Relaxed surfaces of La2Mg5Ag3 (Cmc21)

Miller indices refer to the conventional cell with roughly a = 4.8 Å, b = 27.2 Å, c = 7.4 Å. A slab's termination, or an adsorbate's site, needn't be the most stable one. Unless it was free, the lattice is the bulk crystal's, which may come from another functional.

A (010) slab (6 Ag, 4 La and 10 Mg atoms), relaxed in RPBE with the first 9 atoms held:
20
Lattice="4.8693 0 0 0 7.5475 0 0 0 28.131" pbc="T T F"
Mg 0 7.393 6.913
Ag 2.435 1.736 6.976
Mg 2.435 4.806 7.403
Mg 0 2.581 8.365
Ag 0 5.349 8.857
La 2.435 0.053 9.55
La 2.435 3.797 10.677
Ag 0 1.592 11.447
Mg 0 6.202 11.651
Mg 2.435 1.055 12.895
Ag 2.435 5.725 13.167
Mg 0 3.519 13.691
La 0 7.076 14.951
Mg 2.435 4.719 15.817
Mg 2.435 1.749 15.89
Ag 0 3.221 16.561
Ag 2.435 6.993 17.657
Mg 0 5.525 18.101
Mg 0 0.942 18.166
La 2.435 3.262 18.887

A (010) slab (6 Ag, 4 La and 10 Mg atoms), relaxed in RPBE with the first 11 atoms held:
20
Lattice="4.8693 0 0 0 7.5475 0 0 0 28.131" pbc="T T F"
La 2.435 3.267 6.738
Mg 0 0.949 7.458
Mg 0 5.528 7.523
Ag 2.435 6.997 7.964
Ag 0 3.228 9.07
Mg 2.435 1.755 9.727
Mg 2.435 4.725 9.813
La 0 7.08 10.659
Mg 0 3.526 11.951
Ag 2.435 5.731 12.468
Mg 2.435 1.075 12.707
Mg 0 6.241 13.957
Ag 0 1.619 14.243
La 2.435 3.799 14.904
La 2.435 0.052 16.08
Ag 0 5.354 16.748
Mg 0 2.588 17.258
Mg 2.435 4.791 18.197
Ag 2.435 1.728 18.655
Mg 0 7.388 18.705

A (010) slab with S added as an adsorbate (12 Ag, 8 La, 20 Mg and 1 S atoms), relaxed in RPBE with the first 18 atoms held:
41
Lattice="4.8693 7.5475 0 -4.8693 7.5475 0 0 0 28.131" pbc="T T F"
Mg 0 7.393 6.913
Mg 0 14.94 6.913
Ag -2.435 9.284 6.976
Ag 2.435 9.284 6.976
Mg -2.435 4.806 7.403
Mg 2.435 4.806 7.403
Mg 0 2.581 8.365
Mg 0 10.128 8.365
Ag 0 5.349 8.857
Ag 0 12.897 8.857
La -2.435 7.6 9.55
La 2.435 7.6 9.55
La -2.435 3.797 10.677
La 2.435 3.797 10.677
Ag 0 1.592 11.447
Ag 0 9.14 11.447
Mg 0 6.202 11.651
Mg 0 13.749 11.651
Mg -2.391 8.6 12.906
Mg 2.391 8.6 12.905
Ag -2.413 5.709 13.168
Ag 2.413 5.708 13.168
Mg 0.001 3.512 13.675
Mg 0 11.078 13.656
La 0 14.628 14.847
La 0 6.998 15.045
Mg -2.467 4.619 15.796
Mg 2.467 4.618 15.796
Mg -2.439 9.186 15.955
Mg 2.44 9.187 15.953
Ag 0 3.112 16.511
Ag 0 10.6 16.488
Ag 2.431 6.874 17.648
Ag -2.429 6.873 17.65
Mg 0.001 13.003 17.888
Mg 0.001 5.308 18.1
Mg 0.001 0.897 18.157
Mg 0.001 8.282 18.252
La -2.209 10.679 19.033
La 2.212 10.678 19.03
S 0.002 9.703 20.344

A (010) slab with S added as an adsorbate (12 Ag, 8 La, 20 Mg and 1 S atoms), relaxed in RPBE with the first 18 atoms held:
41
Lattice="4.8693 7.5475 0 -4.8693 7.5475 0 0 0 28.131" pbc="T T F"
Mg 0 7.393 6.913
Mg 0 14.94 6.913
Ag -2.435 9.284 6.976
Ag 2.435 9.284 6.976
Mg -2.435 4.806 7.403
Mg 2.435 4.806 7.403
Mg 0 2.581 8.365
Mg 0 10.128 8.365
Ag 0 5.349 8.857
Ag 0 12.897 8.857
La -2.435 7.6 9.55
La 2.435 7.6 9.55
La -2.435 3.797 10.677
La 2.435 3.797 10.677
Ag 0 1.592 11.447
Ag 0 9.14 11.447
Mg 0 6.202 11.651
Mg 0 13.749 11.651
Mg -2.423 8.574 12.915
Mg 2.423 8.574 12.915
Ag -2.447 5.701 13.18
Ag 2.447 5.701 13.18
Mg 0 3.558 13.52
Mg 0 11.053 13.664
La 0 6.9 15.024
La 0 14.569 15.004
Mg -2.447 4.58 15.808
Mg 2.447 4.58 15.808
Mg -2.401 9.136 15.959
Mg 2.401 9.136 15.959
Ag 0 3.047 16.225
Ag 0 10.621 16.536
Ag -2.42 6.828 17.704
Ag 2.42 6.828 17.704
Mg 0 0.987 18.147
Mg 0 5.177 18.078
Mg 0 13.045 18.096
Mg 0 8.236 18.241
La -2.232 10.685 18.952
La 2.232 10.685 18.952
S 0 3.056 19.861

A (041) slab (12 Ag, 8 La and 20 Mg atoms), relaxed in RPBE with the first 17 atoms held:
40
Lattice="4.8693 0 0 -2.4346 20.4412 0 0 0 25.3438" pbc="T T F"
Mg 2.435 13.805 10.692
Ag 2.435 16.637 10.945
Ag 0 4.005 11.22
Mg 0 18.231 11.442
Mg 0 11.508 11.467
Ag 0 8.575 11.812
Mg 2.435 2.627 11.963
La 2.435 6.152 12.139
La 0 0.107 12.435
La 0 15.004 12.909
Ag 2.435 12.788 13.335
Mg 2.435 17.291 13.675
La 2.435 9.684 13.867
Mg 0 3.927 14.173
Ag 0 18.74 14.239
Mg 0 7.271 14.479
Mg 2.435 1.077 14.643
Mg 2.435 12.067 8.077
La 0 9.586 8.223
Ag 2.434 7.459 8.795
La 2.436 4.166 8.941
Ag 0.001 12.93 9.103
Mg 0 1.739 9.43
Mg 2.435 18.981 9.432
Mg 0 15.761 9.559
Mg 0 6.503 9.718
Ag 2.436 0.315 10.069
Mg 2.434 9.691 10.499
Mg 0 12.044 14.736
Ag 2.436 5.866 15.28
Mg 2.435 14.728 15.524
Mg 2.435 19.511 15.731
Ag 0.001 1.939 16.072
Mg 0.003 16.769 16.095
Ag 0.001 9.554 16.3
Mg 2.436 3.357 16.528
Ag 0 13.975 16.778
Mg 2.437 8.129 16.97
La 2.435 11.69 17.162
La 0.001 5.648 17.359

A (041) slab (12 Ag, 8 La and 20 Mg atoms), relaxed in RPBE with the first 20 atoms held:
40
Lattice="4.8693 0 0 -2.4346 20.4412 0 0 0 25.3438" pbc="T T F"
Mg 2.435 12.067 6.827
La 0 9.586 6.973
Ag 2.434 7.459 7.545
La 2.436 4.166 7.691
Ag 0.001 12.93 7.853
Mg 0 1.739 8.18
Mg 2.435 18.981 8.182
Mg 0 15.761 8.309
Mg 0 6.503 8.468
Ag 2.436 0.315 8.819
Mg 2.434 9.691 9.249
Mg 2.435 13.805 9.442
Ag 2.435 16.637 9.695
Ag 0 4.005 9.97
Mg 0 11.508 10.217
Mg 0 18.231 10.192
Ag 0 8.575 10.562
Mg 2.435 2.627 10.713
La 2.435 6.152 10.889
La 0 0.107 11.185
La 0.002 14.933 11.618
Ag 2.437 12.692 12.072
Mg 2.436 17.238 12.454
La 2.434 9.623 12.679
Mg -0.001 4.005 12.854
Ag 0.001 18.731 12.958
Mg 0 7.252 13.159
Mg 2.434 0.981 13.541
Mg 0.001 11.998 13.499
Ag 2.435 5.945 14.017
Mg 2.436 14.659 14.239
Mg 2.435 19.488 14.48
Ag 0.001 1.975 14.766
Mg 0.004 16.724 14.788
Ag 0.001 9.508 15.084
Mg 2.435 3.419 15.159
Ag 0.001 13.943 15.525
Mg 2.436 8.133 15.809
La 2.435 11.668 15.939
La 0.001 5.671 16.072

A (041) slab (12 Ag, 8 La and 20 Mg atoms), relaxed in RPBE with the first 20 atoms held:
40
Lattice="4.8693 0 0 -2.4346 20.4412 0 0 0 25.3438" pbc="T T F"
La 0.001 5.648 6.735
La 2.435 11.69 6.932
Mg 2.437 8.129 7.124
Ag 0 13.975 7.316
Mg 2.436 3.357 7.566
Ag 0.001 9.554 7.794
Ag 0.001 1.939 8.021
Mg 0.003 16.769 7.999
Mg 2.435 19.511 8.363
Mg 2.435 14.728 8.57
Ag 2.436 5.866 8.813
Mg 0 12.044 9.358
Mg 2.435 1.077 9.451
Mg 0 7.271 9.615
Mg 0 3.927 9.921
Ag 0 18.74 9.855
La 2.435 9.684 10.227
Mg 2.435 17.291 10.418
Ag 2.435 12.788 10.759
La 0 15.004 11.185
La -0.001 0.135 11.644
La 2.435 6.261 11.97
Mg 2.435 2.706 12.089
Ag -0.001 8.74 12.406
Mg 0 11.677 12.375
Mg -0.002 18.135 12.697
Ag 0 4.044 12.911
Ag 2.434 16.51 13.189
Mg 2.435 13.631 13.474
Mg 2.434 10.23 13.607
Ag 2.435 0.306 13.964
Mg 0 6.533 14.373
Mg 0 1.766 14.637
Mg -0.001 15.576 14.571
Mg 2.434 18.968 14.612
Ag 2.434 7.705 14.953
Ag 0.001 12.744 14.968
La 2.436 4.266 15.117
La 0 9.648 15.822
Mg 2.435 12.251 16.286

A (041) slab with S added as an adsorbate (24 Ag, 16 La, 40 Mg and 1 S atoms), relaxed in RPBE with the first 40 atoms held:
81
Lattice="9.7386 0 0 -2.4346 20.4412 0 0 0 25.3438" pbc="T T F"
La 0.001 5.648 6.735
La 4.871 5.648 6.735
La 2.435 11.69 6.932
La 7.304 11.69 6.932
Mg 2.437 8.129 7.124
Mg 7.306 8.129 7.124
Ag 0 13.975 7.316
Ag 4.87 13.975 7.316
Mg 2.436 3.357 7.566
Mg 7.305 3.357 7.566
Ag 0.001 9.554 7.794
Ag 4.87 9.554 7.794
Ag 0.001 1.939 8.021
Ag 4.87 1.939 8.021
Mg 0.003 16.769 7.999
Mg 4.872 16.769 7.999
Mg 2.435 19.511 8.363
Mg 7.304 19.511 8.363
Mg 2.435 14.728 8.57
Mg 7.304 14.728 8.57
Ag 2.436 5.866 8.813
Ag 7.305 5.866 8.813
Mg 0 12.044 9.358
Mg 4.87 12.044 9.358
Mg 2.435 1.077 9.451
Mg 7.304 1.077 9.451
Mg 0 7.271 9.615
Mg 4.869 7.271 9.615
Mg 0 3.927 9.921
Mg 4.869 3.927 9.921
Ag 0 18.74 9.855
Ag 4.869 18.74 9.855
La 2.435 9.684 10.227
La 7.304 9.684 10.227
Mg 2.435 17.291 10.418
Mg 7.304 17.291 10.418
Ag 2.435 12.788 10.759
Ag 7.304 12.788 10.759
La 0 15.004 11.185
La 4.869 15.004 11.185
La 4.868 0.092 11.637
La -0.001 0.171 11.708
La 2.455 6.197 11.96
La 7.282 6.198 11.958
Mg 2.449 2.66 12.183
Mg 7.285 2.66 12.183
Ag 0.001 8.741 12.389
Ag 4.87 8.696 12.437
Mg 0.001 11.673 12.363
Mg 4.868 11.657 12.367
Mg -0.007 18.128 12.701
Mg 4.875 18.129 12.698
Ag -0.001 3.981 12.837
Ag 4.868 4.024 12.936
Ag 2.432 16.504 13.186
Ag 7.303 16.49 13.177
Mg 2.437 13.632 13.474
Mg 7.302 13.624 13.473
Mg 2.429 10.25 13.618
Mg 7.311 10.256 13.618
Ag 2.449 0.283 13.985
Ag 7.287 0.285 13.984
Mg -0.001 6.531 14.27
Mg 4.869 6.438 14.439
Mg 4.866 1.779 14.644
Mg -0.004 15.567 14.578
Mg 4.872 15.577 14.578
Mg 2.436 18.936 14.626
Mg 7.3 18.875 14.645
Mg 0 1.616 14.774
Ag 2.44 7.694 14.893
Ag 7.299 7.701 14.886
Ag 0 12.716 14.962
Ag 4.87 12.725 14.961
La 2.265 4.176 15.335
La 7.472 4.173 15.336
La 0.001 9.617 15.825
La 4.869 9.629 15.823
Mg 2.435 12.232 16.289
Mg 7.303 12.232 16.292
S 0.001 3.284 16.659

A (041) slab with S added as an adsorbate (24 Ag, 16 La, 40 Mg and 1 S atoms), relaxed in RPBE with the first 40 atoms held:
81
Lattice="9.7386 0 0 -2.4346 20.4412 0 0 0 25.3438" pbc="T T F"
Mg 2.435 12.067 6.827
Mg 7.305 12.067 6.827
La 0 9.586 6.973
La 4.869 9.586 6.973
Ag 2.434 7.459 7.545
Ag 7.303 7.459 7.545
La 2.436 4.166 7.691
La 7.305 4.166 7.691
Ag 0.001 12.93 7.853
Ag 4.87 12.93 7.853
Mg 0 1.739 8.18
Mg 4.869 1.739 8.18
Mg 2.435 18.981 8.182
Mg 7.305 18.981 8.182
Mg 0 15.761 8.309
Mg 4.869 15.761 8.309
Mg 0 6.503 8.468
Mg 4.87 6.503 8.468
Ag 2.436 0.315 8.819
Ag 7.305 0.315 8.819
Mg 2.434 9.691 9.249
Mg 7.303 9.691 9.249
Mg 2.435 13.805 9.442
Mg 7.304 13.805 9.442
Ag 2.435 16.637 9.695
Ag 7.304 16.637 9.695
Ag 0 4.005 9.97
Ag 4.869 4.005 9.97
Mg 0 11.508 10.217
Mg 4.869 11.508 10.217
Mg 0 18.231 10.192
Mg 4.869 18.231 10.192
Ag 0 8.575 10.562
Ag 4.869 8.575 10.562
Mg 2.435 2.627 10.713
Mg 7.304 2.627 10.713
La 2.435 6.152 10.889
La 7.304 6.152 10.889
La 0 0.107 11.185
La 4.869 0.107 11.185
La 4.869 14.927 11.621
La 0.005 14.951 11.627
Ag 2.439 12.641 12.064
Ag 7.31 12.741 12.123
Mg 2.455 17.244 12.449
Mg 7.285 17.237 12.454
La 7.301 9.693 12.635
Mg -0.357 3.948 12.803
Mg 5.233 3.947 12.803
La 2.437 9.533 12.808
Ag -0.003 18.648 12.953
Ag 4.872 18.772 12.958
Mg -0.114 7.249 13.2
Mg 4.981 7.245 13.198
Mg 7.304 1.05 13.54
Mg 0.033 11.994 13.506
Mg 4.843 11.985 13.51
Mg 2.432 0.798 13.673
Ag 2.433 6.329 13.954
Ag 7.304 5.787 14.063
Mg 2.437 3.601 14.166
Mg 2.44 14.677 14.212
Mg 7.309 14.712 14.276
Mg 2.491 19.471 14.512
Mg 7.246 19.475 14.507
Ag 0.054 2.015 14.758
Ag 4.815 2.009 14.75
Mg 4.846 16.77 14.803
Mg 0.042 16.739 14.861
Ag 0.007 9.51 15.113
Ag 4.866 9.501 15.12
Mg 7.3 3.336 15.42
Ag -0.003 13.96 15.516
Ag 4.883 13.974 15.504
Mg 7.308 8.014 15.698
La 7.309 11.633 15.894
La 2.439 11.78 15.984
La 0.244 5.498 16.128
La 4.625 5.507 16.129
Mg 2.431 8.276 16.106
S 2.433 6.277 17.658

A (171) slab (24 Ag, 16 La and 40 Mg atoms), relaxed in r2SCAN+rVV10 with the first 35 atoms held:
80
Lattice="8.7664 0 0 0.4696 19.4816 0 0 0 26.1989" pbc="T T F"
Mg 6.386 4.954 10.938
La 4.9 10.523 11.188
La 2.728 16.52 11.231
Mg 6.002 1.654 11.286
La 0.514 2.723 11.355
Mg 8.167 11.704 11.361
Mg 5.804 17.833 11.363
Ag 3.444 0.299 11.604
Ag 4.848 7.195 11.821
La 7.964 8.314 11.787
Mg 2.678 13.087 11.758
Mg 5.961 14.129 11.802
Mg 3.103 4.952 11.981
Ag 1.784 10.441 12.304
Mg 8.215 16.542 12.303
Mg 1.421 19.226 12.818
Mg 8.592 5.287 13.381
Ag 6.888 3.002 13.537
Ag 6.463 11.448 13.637
Ag 5.658 16.166 13.642
Mg 3.747 2.049 13.719
La 2.261 7.618 13.968
La 8.856 13.615 14.012
Mg 5.528 8.799 14.142
Mg 3.165 14.928 14.143
Mg 3.832 18.23 14.067
La 7.111 19.3 14.136
Ag 1.275 16.876 14.384
Mg 8.806 10.182 14.538
Ag 2.209 4.29 14.601
La 5.325 5.409 14.567
Mg 3.322 11.224 14.582
Mg 0.464 2.047 14.761
Ag 7.912 7.536 15.084
Mg 5.577 13.637 15.083
Mg 5.19 10.733 7.848
Ag 3.485 8.607 8.279
Ag 2.779 17.182 8.281
Ag 1.483 2.711 8.407
Mg 8.152 4.753 8.445
Mg 0.513 7.805 8.428
Mg 7.785 1.46 8.517
La 7.529 13.284 8.491
Mg 2.16 14.461 8.538
La 5.179 19.466 8.531
La 3.32 5.485 8.618
Ag 5.787 3.246 8.842
Mg 6.057 7.63 9.018
Mg 5.28 15.889 8.976
Ag 7.576 10.063 9.114
La 1.805 11.126 9.078
Mg 8.46 16.857 9.162
Ag 4.486 13.202 9.473
Mg 1.475 -0.002 9.558
Mg 3.534 2.62 10.182
Ag 0.752 5.842 10.67
Mg 2.498 8.098 10.718
Ag 9.093 14.35 10.826
Ag 8.246 19.091 10.778
Mg 7.605 16.38 15.639
Mg 6.091 2.359 16.242
Ag 4.228 0.135 16.256
Ag 3.823 8.655 16.413
Mg 1.652 18.749 16.366
Ag 3.133 13.3 16.477
La 8.578 4.832 16.74
La 6.359 10.713 16.736
Mg 1.29 15.272 16.861
La 4.522 16.496 16.857
Mg 0.706 12.058 17.038
Ag 7.43 13.958 17.043
Mg 2.975 6.13 17.13
Mg 0.865 8.712 17.111
Ag 8.562 1.551 17.28
La 2.824 2.617 17.309
Mg 6.082 7.363 17.295
Mg 7.207 18.936 17.459
Ag 5.363 4.681 17.577
Mg 3.201 10.784 17.934
Mg 5.011 13.351 18.368

A (132) slab (24 Ag, 16 La and 40 Mg atoms), relaxed in r2SCAN+rVV10 with the first 36 atoms held:
80
Lattice="12.0933 0 0 5.7386 14.1624 0 0 0 25.9607" pbc="T T F"
Ag 8.296 1.53 11.12
Mg 7.19 6.526 11.215
Mg 12.167 11.01 11.194
Ag 10.424 5.938 11.315
Mg 9.781 8.632 11.302
La 8.981 12.03 11.301
La 13.115 7.755 11.445
La 11.512 2.165 11.591
Mg 2.743 1.148 11.676
Mg 11.814 14.003 11.678
Ag 6.971 9.219 11.786
Mg 15.15 13.16 11.836
La 5.465 3.206 11.929
Ag 2.25 3.997 11.921
Mg 4.207 8.644 11.959
Ag 6.29 13.577 12.262
Mg 8.79 3.98 12.596
Mg 12.122 5.037 13.365
Mg 13.915 10.505 13.442
Ag 11.104 9.746 13.49
Ag 4.471 0.63 13.893
Mg 3.364 5.626 13.988
Mg 8.341 10.11 13.967
Ag 6.598 5.038 14.087
Mg 5.955 7.732 14.075
La 5.155 11.13 14.073
La 9.289 6.856 14.218
Mg 11.01 0.248 14.449
La 7.686 1.265 14.364
Mg 7.988 13.103 14.451
Ag 15.238 8.319 14.559
Mg 11.324 12.26 14.609
La 1.639 2.307 14.702
Ag 10.517 3.097 14.693
Mg 12.475 7.744 14.731
Ag 14.558 12.677 15.035
Mg 7.797 6.76 7.974
Mg 9.287 12.28 7.976
Ag 6.543 11.486 8.207
Mg 15.889 11.723 8.167
Mg 13.46 9.52 8.413
Ag 12.087 2.378 8.639
La 12.784 12.918 8.638
Ag 14.103 6.776 8.659
Mg 10.911 7.358 8.693
La 4.826 8.442 8.715
Mg 9.943 0.537 8.917
Mg 6.505 2.075 8.877
La 3.184 3.151 8.865
Mg 8.105 9.479 9.02
Ag 10.812 10.176 9.028
La 9.25 4.033 9.213
Ag 6.027 4.923 9.191
Mg 6.921 14.066 9.281
Ag 4.349 0.34 9.446
Mg 12.563 4.854 9.851
Ag 14.884 10.604 10.645
Mg 3.823 5.929 10.707
Mg 5.506 11.381 10.686
Mg 4.917 3.12 15.244
Mg 8.381 4.189 16.103
Mg 10.064 9.53 16.242
Ag 7.313 8.665 16.253
Mg 11.694 4.829 16.543
Ag 6.379 13.949 16.674
Ag 2.828 4.116 16.826
Mg 14.349 6.829 16.915
Mg 4.648 9.139 16.857
La 13.412 10.244 16.857
La 5.547 5.831 16.954
Mg 7.576 11.381 16.963
La 3.888 0.541 17.081
Ag 6.72 2.238 17.214
Ag 11.62 7.495 17.244
La 9.908 1.368 17.326
Mg 16.302 12.233 17.254
Mg 12.908 13.539 17.303
Ag 10.658 11.869 17.402
Mg 8.933 6.876 17.592
Mg 1.004 2.342 17.95

A (041) slab (18 Ag, 12 La and 30 Mg atoms), relaxed in r2SCAN+rVV10 with the first 22 atoms held:
60
Lattice="4.8097 0 0 -2.4048 19.9078 0 0 0 30.0367" pbc="T T F"
La 0 0.186 12.298
La 0 14.675 12.779
Ag 2.405 12.534 13.213
Mg 2.405 16.901 13.462
La 2.405 9.527 13.722
Mg 0 3.873 14.001
Ag 0 18.268 14.048
Mg 0 7.166 14.317
Mg 2.405 1.055 14.459
Mg 0 11.879 14.605
Ag 2.405 5.835 15.087
Mg 2.405 14.445 15.274
Mg 2.405 18.88 15.571
Ag 0 1.754 15.771
Ag 0 9.395 16.105
Mg 2.405 3.323 16.253
Mg 0 16.683 16.309
Ag 0 13.848 16.675
Mg 2.405 8.049 16.817
La 2.405 11.485 17.008
La 0 5.583 17.258
La 2.405 0.164 17.738
Mg 2.405 12.171 7.802
La 0 9.445 8.245
La 2.405 4.231 8.971
Ag 0 12.436 9.152
Ag 2.405 7.696 9.328
Mg 0 1.755 9.357
Mg 0 15.204 9.399
Mg 2.405 18.51 9.371
Mg 0 6.438 9.716
Ag 2.405 0.382 10.041
Mg 2.405 10.237 10.391
Mg 2.405 13.378 10.549
Ag 2.405 16.145 10.771
Ag 0 3.976 11.098
Mg 0 17.715 11.243
Ag 0 8.607 11.539
Mg 0 11.455 11.674
Mg 2.405 2.662 11.893
La 2.405 6.149 12.048
Ag 2.405 17.959 18.233
Mg 0 2.384 18.446
La 2.405 14.93 18.65
Mg 0 9.406 18.888
Ag 2.405 3.713 18.978
Mg 0 12.591 19.239
Mg 0 17.177 19.502
Mg 2.405 6.285 19.618
Ag 2.405 11.297 20.058
Mg 0 0.006 20.341
Mg 0 4.454 20.542
Ag 0 7.35 20.625
Mg 2.405 1.958 20.945
Mg 2.405 8.763 20.993
Ag 0 14.772 21.063
Ag 0 19.115 21.42
Mg 2.405 13.422 21.746
La 2.405 16.912 21.858
La 0 10.925 22.045

A (041) slab (30 Ag, 20 La and 50 Mg atoms), relaxed in r2SCAN+rVV10 with the first 22 atoms held:
100
Lattice="4.8097 0 0 -2.4048 19.9078 0 0 0 39.9552" pbc="T T F"
La 0 5.583 17.258
La 2.405 0.164 17.738
Ag 2.405 17.93 18.172
Mg 0 2.39 18.422
La 2.405 14.924 18.681
Ag 2.405 3.757 19.007
Mg 0 9.269 18.96
Mg 0 12.563 19.277
Mg 2.405 6.451 19.418
Mg 0 17.275 19.564
Ag 2.405 11.231 20.046
Mg 2.405 19.841 20.233
Mg 0 4.369 20.53
Ag 0 7.15 20.731
Ag 0 14.792 21.064
Mg 2.405 8.719 21.212
Mg 2.405 2.171 21.268
Ag 0 19.245 21.635
Mg 2.405 13.446 21.777
La 2.405 16.881 21.967
La 0 10.979 22.217
La 2.405 5.56 22.698
Mg 2.407 12.175 7.864
La 0.001 9.407 8.232
La 2.406 4.174 8.936
Ag 0.002 12.35 9.234
Mg 0.002 1.698 9.296
Ag 2.406 7.68 9.338
Mg 2.406 18.452 9.317
Mg 0.001 15.103 9.428
Mg 0.001 6.391 9.673
Ag 2.406 0.326 9.983
Mg 2.406 10.234 10.389
Mg 2.406 13.34 10.641
Ag 2.406 16.097 10.731
Ag 0.002 3.913 11.047
Mg 0.001 17.651 11.179
Ag 0 8.557 11.506
Mg 0.001 11.414 11.766
Mg 2.406 2.602 11.854
La 2.407 6.075 12.007
La 0.001 0.149 12.235
La 0.001 14.665 12.875
Ag 2.406 12.431 13.262
Mg 2.406 16.864 13.384
La 2.405 9.423 13.698
Mg 0 3.813 13.935
Ag 0.001 18.218 13.958
Mg 0.001 7.132 14.263
Mg 2.406 1.012 14.445
Mg 0.001 11.856 14.728
Ag 2.405 5.808 15.037
Mg 2.405 14.422 15.293
Mg 2.405 18.84 15.529
Ag 0.001 1.725 15.77
Ag 0 9.349 16.1
Mg 2.406 3.309 16.233
Mg 0.001 16.68 16.288
Ag 0.001 13.849 16.71
Mg 2.405 8.021 16.791
La 2.406 11.455 17.062
Ag -0.001 3.433 23.092
Mg -0.001 7.8 23.424
La -0.001 0.452 23.488
Ag 2.404 9.257 23.975
Mg 0 14.523 24.022
Mg 0 17.801 24.203
Mg 2.404 2.756 24.467
Mg 2.405 11.99 24.515
Ag 2.406 16.332 25.008
Mg -0.002 5.242 25.182
Mg -0.002 9.762 25.572
Ag 2.404 0.213 25.698
Ag -0.001 12.537 26.011
Mg 2.405 7.454 26.104
Mg 2.404 18.715 26.364
Ag 2.402 4.578 26.609
Mg 2.403 14.091 26.622
La -0.001 2.204 26.837
La -0.001 16.501 27.339
La 2.402 10.801 27.793
Ag -0.004 8.618 28.187
Mg -0.001 19.883 28.371
La -0.005 5.455 28.552
Mg -0.001 13.341 28.614
Mg 2.401 7.702 29.229
Mg 2.402 2.957 29.288
Ag 2.403 15.152 29.343
Mg 2.403 18.425 29.405
Ag -0.001 1.372 29.851
Mg -0.003 10.868 30.362
Ag -0.001 17.438 30.451
Ag 2.4 5.31 30.805
Mg 2.403 12.802 30.789
Ag 2.402 9.803 30.98
Mg -0.002 14.826 31.124
Mg -0.001 3.614 31.412
La -0.004 7.524 31.506
La 2.403 0.343 31.594
Mg 2.403 16.711 31.774

A (112) slab (24 Ag, 16 La and 40 Mg atoms), relaxed in r2SCAN+rVV10 with the first 33 atoms held:
80
Lattice="12.0933 0 0 1.9129 13.5492 0 0 0 26.5969" pbc="T T F"
La 6.081 0.539 11.167
Mg 2.438 7.993 11.154
Mg 5.272 12.022 11.341
Ag 11.72 7.26 11.356
La 5.771 8.734 11.644
Mg 8.604 10.742 11.61
Mg 9.406 1.433 11.661
Mg 8.957 7.714 11.749
Mg 11.94 9.95 11.937
Mg 0.644 2.625 12.198
Mg 6.571 5.408 12.341
Ag 3.08 10.445 12.268
Mg 3.98 3.329 12.687
La 9.905 4.58 12.66
Ag 3.761 6.081 12.695
Ag 7.214 2.774 12.904
Mg 0.998 5.554 12.981
Ag 7 11.969 13.616
Ag 11.133 0.998 13.895
La 10.215 12.686 13.947
La 2.255 0.226 14.065
Mg 10.705 7.679 14.052
Mg 13.539 11.708 14.239
Ag 7.895 6.946 14.254
La 1.945 8.42 14.542
Mg 4.778 10.429 14.508
Mg 5.58 1.119 14.559
Mg 5.132 7.4 14.647
Mg 8.114 9.637 14.835
Mg 8.912 2.312 15.096
Mg 2.746 5.095 15.239
Ag 11.348 10.132 15.166
La 6.079 4.266 15.558
Ag 2.384 12.723 8.112
La 5.589 13.129 8.187
Ag 6.522 1.467 8.35
Mg 6.109 8.297 8.315
La 9.728 1.044 8.356
Mg 9.053 12.274 8.375
Mg 12.282 11.09 8.6
Ag 3.424 7.58 8.694
Mg 12.776 8.092 8.714
Mg 1.098 1.823 8.774
La 9.604 9.025 8.867
Mg 4.288 2.894 9.18
Mg 10.296 5.681 9.299
Mg 3.59 10.336 9.252
Ag 6.913 10.712 9.345
La 1.629 4.971 9.806
Ag 7.64 6.452 9.793
Mg 4.964 5.71 9.91
Ag 11.043 3.132 10.042
Mg 7.723 3.607 9.966
Ag 10.795 12.319 10.638
Ag 2.851 1.268 10.947
La 1.907 13 11.059
Mg 12.275 3.13 15.414
Ag 12.155 5.926 15.744
Ag 3.413 2.426 15.876
Mg 9.445 5.263 15.895
Ag 3.176 11.721 16.483
Ag 7.304 0.727 16.781
La 6.357 12.531 16.801
La 12.418 13.433 16.87
Mg 6.856 7.323 16.966
Ag 4.098 6.499 17.157
Mg 9.628 11.527 17.235
Mg 4.336 9.277 17.341
Mg 13.106 10.208 17.398
Mg 1.635 0.803 17.501
La 10.207 8.236 17.459
Ag 7.423 9.838 17.665
Mg 1.502 7.214 17.837
Ag 11.515 2.522 18.047
Mg 5.199 2.027 18.099
Mg 8.568 2.878 18.109
La 2.271 3.973 18.356
Mg 11.15 5.172 18.446
Ag 8.405 5.61 18.376
Mg 5.705 5.046 18.836
